Relaxed structures from a DFT study of the aqueous equilibrium [Ni(H2O)6]²⁺ + H2PO2⁻ ⇌ [Ni(H2PO2)(H2O)5]⁺ + H2O; ligand, in any protonation state: hypophosphite

They can include metastable forms and fragments. Learned potentials proposed many of the starting structures.

A dissolved species (12 H, 1 Ni, 7 O and 1 P atoms, charge +1, triplet), relaxed in B3LYP-D4 in a continuum of water:
21
pbc="F F F"
Ni -0.271 -0.074 -0.428
O 0.739 -0.109 2.929
P 1.643 0.68 2.005
O 1.055 1.049 0.643
H 2.843 -0.033 1.799
H 2.056 1.877 2.62
O -1.641 -1.078 -1.664
O -1.57 1.572 -0.523
O 0.762 0.47 -2.17
O -1.248 -0.775 1.284
O 0.917 -1.809 -0.351
H -0.62 -0.579 2.034
H -1.354 -1.981 -1.88
H -2.516 -1.183 -1.256
H -1.178 2.349 -0.091
H -1.782 1.862 -1.426
H 1.276 1.286 -2.052
H 0.193 0.636 -2.94
H -2.056 -0.273 1.476
H 1.857 -1.636 -0.523
H 0.895 -2.251 0.514

A dissolved species (12 H, 1 Ni, 7 O and 1 P atoms, charge +1, triplet), relaxed in B3LYP-D4 in a continuum of water:
21
pbc="F F F"
Ni -0.266 -0.036 -0.351
O 0.868 -0.052 2.959
P 1.735 0.732 1.996
O 1.088 1.108 0.663
H 2.921 0.014 1.736
H 2.18 1.927 2.594
O -1.703 -1.048 -1.499
O -1.565 1.614 -0.372
O 0.665 0.503 -2.151
O -1.163 -0.765 1.391
O 1.002 -1.712 -0.264
H -0.51 -0.557 2.118
H -1.328 -1.56 -2.234
H -2.217 -1.689 -0.98
H -1.101 2.444 -0.17
H -2.006 1.766 -1.223
H 1.37 1.153 -1.993
H 0.075 0.92 -2.8
H -1.971 -0.276 1.614
H 0.575 -2.506 0.098
H 1.35 -1.981 -1.13

A dissolved species (12 H, 1 Ni, 7 O and 1 P atoms, charge +1, triplet), relaxed in B3LYP-D4 in a continuum of water:
21
pbc="F F F"
Ni 0.505 0.154 -0.008
O -1.385 0.748 -0.549
P -2.631 -0.112 -0.329
O -2.381 -1.42 0.4
H -3.229 -0.363 -1.58
H -3.585 0.657 0.364
O 2.47 -0.396 0.465
O 0.946 2.043 0.788
O 1.191 0.714 -1.9
O -0.215 -0.461 1.87
O 0.183 -1.824 -0.661
H -0.747 -2.019 -0.403
H 0.288 2.331 1.441
H 2.58 -1.348 0.621
H 2.075 1.117 -1.91
H 0.371 -1.093 2.317
H 0.609 1.354 -2.341
H 2.822 0.039 1.259
H 0.963 2.746 0.119
H -1.042 -0.954 1.665
H 0.212 -1.914 -1.628

A dissolved species (12 H, 1 Ni, 7 O and 1 P atoms, charge +1, triplet), relaxed in B3LYP-D4 in a continuum of water:
21
pbc="F F F"
Ni 0.466 0.074 -0.173
O -1.27 1.172 -0.199
P -2.495 0.831 0.651
O -2.305 -0.336 1.605
H -3.582 0.578 -0.208
H -2.876 1.984 1.364
O 0.488 0.067 -2.263
O 2.256 -1.015 -0.14
O -0.572 -1.758 -0.049
O 0.449 0.099 1.931
O 1.576 1.854 -0.212
H -0.477 -0.124 2.179
H -0.375 0.315 -2.634
H 1.866 2.134 0.672
H 2.129 -1.962 -0.313
H -0.959 -2.042 -0.893
H 2.389 1.807 -0.742
H 0.7 -0.795 -2.658
H -1.336 -1.566 0.544
H 2.922 -0.724 -0.785
H 1.006 -0.592 2.323

A dissolved species with 12 outer waters (36 H, 1 Ni, 19 O and 1 P atoms, charge +1, triplet), relaxed in B3LYP-D4 in a continuum of water:
57
pbc="F F F"
Ni 0.585 0.217 -0.437
O 1.927 0.397 2.913
P 2.47 1.413 1.917
O 1.6 1.656 0.685
H 3.754 1.006 1.512
H 2.661 2.651 2.552
O -0.43 -1.232 -1.625
O -1.182 1.319 -0.165
O 0.978 1.218 -2.263
O 0.158 -0.919 1.298
O 2.364 -0.846 -0.692
H 0.814 -0.64 1.98
H 0.164 -1.461 -2.373
H -0.58 -2.063 -1.11
H -1.057 2.27 -0.423
H -1.862 0.975 -0.799
H 1.456 2.058 -2.077
H 0.141 1.505 -2.711
H -0.708 -0.605 1.658
H 2.446 -1.663 -0.126
H 2.406 -1.162 -1.616
O -3.292 -2.067 1.26
H -2.9 -1.269 1.677
H -2.523 -2.552 0.892
O -4.814 -1.046 -0.759
H -4.293 -1.472 -0.028
H -5.246 -1.778 -1.225
O 2.674 -3.04 0.823
H 2.848 -2.712 1.743
H 1.843 -3.536 0.884
O -0.406 1.141 4.202
H 0.454 0.859 3.807
H -0.468 0.666 5.044
O 1.892 3.566 -1.184
H 2.702 4.096 -1.21
H 1.942 3 -0.375
O -0.894 3.835 -1.188
H 0.082 3.93 -1.205
H -1.11 3.442 -2.06
O -1.359 2.117 -3.369
H -1.48 2.196 -4.327
H -2.029 1.467 -3.055
O 1.672 -1.194 -3.425
H 1.581 -0.22 -3.357
H 1.92 -1.388 -4.341
O 3.226 -1.973 3.267
H 2.761 -1.102 3.21
H 2.821 -2.428 4.021
O -2.124 0.299 2.229
H -1.916 0.889 1.472
H -1.6 0.642 2.994
O -0.885 -3.171 0.215
H -0.326 -2.602 0.79
H -0.511 -4.064 0.261
O -2.754 0.161 -2.066
H -3.551 -0.273 -1.667
H -2.039 -0.513 -2.048
